Relaxed structures from a DFT study of the 180° domain wall on (21-30) in wurtzite Ga0.935Sc0.065N

They can include metastable forms and reference structures, such as a clean host or a free molecule. Learned potentials proposed many of the starting structures, and made any amorphous part.

The alloy with the wall at one place (Ga101N108Sc7), relaxed in r2SCAN+rVV10:
216
Lattice="10.3751 0 0 0 8.4621 0 -0.0022 3.0117 28.3825" pbc="T T T"
N 2.789 0.247 0.392
Ga 9.964 0.226 0.425
Ga 4.768 0.271 0.397
N 7.99 0.252 0.39
N 5.405 2.045 0.741
N 0.2 1.971 0.848
Ga 2.169 2.02 0.753
Ga 7.381 2.021 0.758
N 2.793 5.695 1.447
Ga 4.775 5.7 1.463
N 7.96 5.704 1.504
Ga 9.945 5.723 1.505
Ga 7.337 7.513 1.743
N 0.225 7.494 1.798
Ga 2.162 7.489 1.753
N 5.39 7.507 1.764
N 2.806 2.671 2.456
Ga 4.751 2.667 2.453
N 7.988 2.674 2.466
Ga 9.932 2.652 2.513
N 0.213 4.461 2.822
Ga 2.159 4.475 2.798
N 5.387 4.469 2.82
Ga 7.337 4.455 2.822
N 8.016 8.181 3.435
N 2.774 8.108 3.503
Ga 4.726 8.112 3.509
Ga 9.954 8.135 3.516
Ga 2.157 1.46 3.843
N 5.388 1.456 3.848
N 0.209 1.464 3.906
Ga 7.344 1.475 3.855
N 2.771 5.077 4.55
N 8.018 4.963 4.559
Ga 9.955 5.046 4.572
Ga 4.723 5.073 4.558
N 0.165 6.89 4.919
Ga 2.145 6.893 4.898
N 5.313 6.891 4.898
Sc 7.391 6.892 4.913
N 7.979 2.03 5.62
N 2.803 2.063 5.564
Ga 4.753 2.054 5.589
Ga 9.933 2.054 5.631
Ga 2.157 3.86 5.938
N 5.387 3.864 5.938
Ga 7.345 3.834 5.968
N 0.207 3.86 5.974
N 2.77 7.504 6.647
Ga 4.727 7.498 6.649
Ga 9.958 7.505 6.694
N 8.021 7.527 6.771
N 5.393 0.842 6.977
N 0.206 0.856 7.02
Ga 2.159 0.871 6.951
Ga 7.344 0.852 7.03
N 2.797 4.479 7.661
Ga 4.749 4.475 7.673
N 7.982 4.473 7.702
Ga 9.937 4.474 7.706
Ga 2.156 6.265 8.027
N 5.392 6.281 8.024
N 0.204 6.279 8.068
Ga 7.346 6.281 8.078
N 2.835 1.533 8.626
Ga 4.769 1.474 8.705
N 7.958 1.474 8.764
Ga 9.911 1.461 8.752
N 0.199 3.267 9.099
Ga 2.158 3.286 9.057
N 5.392 3.283 9.064
Ga 7.341 3.282 9.103
N 2.827 6.776 9.769
Ga 4.765 6.85 9.775
N 7.961 6.88 9.819
Ga 9.914 6.882 9.805
N 0.116 8.705 10.148
Sc 2.193 8.714 10.098
N 5.358 8.685 10.105
Ga 7.33 8.7 10.137
N 2.783 3.837 10.82
Ga 4.742 3.865 10.802
N 7.993 3.878 10.838
Ga 9.94 3.871 10.843
Ga 2.155 5.63 11.173
N 0.196 5.682 11.2
N 5.392 5.669 11.187
Ga 7.338 5.672 11.201
Ga 4.78 9.324 11.856
N 7.94 9.301 11.886
Ga 9.89 9.309 11.891
N 2.848 9.396 11.908
N 5.427 2.649 12.132
N 0.168 2.658 12.248
Ga 2.126 2.681 12.244
Ga 7.356 2.66 12.209
N 2.825 6.164 12.914
Ga 4.762 6.278 12.933
N 7.969 6.292 12.936
Ga 9.914 6.286 12.944
N 0.13 8.101 13.286
Sc 2.199 8.087 13.339
N 5.35 8.109 13.29
Ga 7.319 8.095 13.287
N 2.708 3.245 14.018
Sc 4.776 3.26 14.003
N 7.956 3.261 13.985
Ga 9.919 3.273 14.008
Ga 2.141 5.043 14.317
N 0.154 5.08 14.323
Ga 7.378 5.085 14.316
N 5.411 5.165 14.344
N 7.963 8.711 14.991
Ga 9.935 8.743 15.013
Ga 4.778 8.701 15.071
N 2.801 8.75 15.166
Ga 2.145 2.047 15.414
Ga 7.375 2.021 15.374
N 0.157 2.061 15.389
N 5.412 1.977 15.46
Ga 0.245 5.708 16.175
N 2.225 5.682 16.169
Ga 5.476 5.701 16.198
N 7.456 5.684 16.173
Ga 8.035 7.478 16.488
N 10.022 7.495 16.515
Ga 2.861 7.446 16.579
N 4.829 7.445 16.552
Ga 0.243 2.681 17.243
N 2.221 2.682 17.249
N 7.46 2.68 17.199
Ga 5.476 2.654 17.265
Ga 2.873 4.466 17.531
N 4.819 4.455 17.533
Ga 8.075 4.456 17.522
N 10.017 4.485 17.549
N 7.383 8.18 18.147
Ga 0.302 8.107 18.23
Ga 5.454 8.123 18.233
N 2.248 8.105 18.28
Ga 2.869 9.922 18.593
N 4.814 9.913 18.617
Ga 8.067 9.934 18.557
N 10.016 9.905 18.595
Ga 5.45 5.046 19.288
N 7.387 4.97 19.261
Ga 0.31 5.079 19.289
N 2.264 5.077 19.29
N 4.869 6.886 19.649
Sc 8.012 6.893 19.634
N 10.086 6.891 19.625
Ga 2.891 6.886 19.659
Ga 0.282 10.513 20.337
N 2.231 10.514 20.341
Ga 5.47 10.508 20.349
N 7.425 10.489 20.312
Ga 8.059 3.829 20.664
Ga 2.872 3.859 20.684
N 4.823 3.853 20.69
N 10.019 3.863 20.666
Ga 0.3 7.497 21.367
N 2.253 7.495 21.395
Ga 5.451 7.502 21.419
N 7.39 7.535 21.492
Ga 2.871 9.311 21.73
N 4.815 9.311 21.733
Ga 8.061 9.331 21.73
N 10.023 9.302 21.725
Ga 0.275 4.468 22.411
N 2.228 4.469 22.422
Ga 5.47 4.47 22.422
N 7.426 4.475 22.392
N 10.023 6.286 22.743
Ga 2.87 6.273 22.777
N 4.813 6.269 22.776
Ga 8.062 6.265 22.783
N 7.387 9.999 23.407
Ga 0.3 9.904 23.465
N 2.255 9.913 23.477
Ga 5.447 9.934 23.462
N 10.017 3.245 23.789
Ga 2.873 3.268 23.813
N 4.821 3.278 23.82
Ga 8.061 3.292 23.796
N 7.376 6.773 24.511
Ga 0.302 6.884 24.48
N 2.259 6.879 24.523
Ga 5.442 6.858 24.516
Ga 2.886 8.696 24.865
N 4.862 8.699 24.873
Sc 8.013 8.696 24.874
N 10.09 8.698 24.872
Ga 0.279 3.854 25.525
N 7.408 3.839 25.561
N 2.229 3.868 25.555
Ga 5.462 3.858 25.569
N 9.984 5.636 25.78
Ga 8.051 5.63 25.893
Ga 2.878 5.667 25.928
N 4.829 5.665 25.928
Ga 0.305 9.348 26.626
N 2.252 9.303 26.617
Ga 5.444 9.324 26.654
N 7.37 9.344 26.729
Ga 2.85 11.112 26.92
N 4.824 11.12 26.932
Ga 8.045 11.119 26.94
N 10.036 11.139 26.924
N 2.262 6.287 27.646
Ga 5.472 6.312 27.636
N 7.501 6.298 27.647
Sc 0.157 6.3 27.653
Ga 2.86 8.069 27.987
N 4.842 8.082 27.997
Ga 8.025 8.121 28.038
N 10.002 8.228 28.026
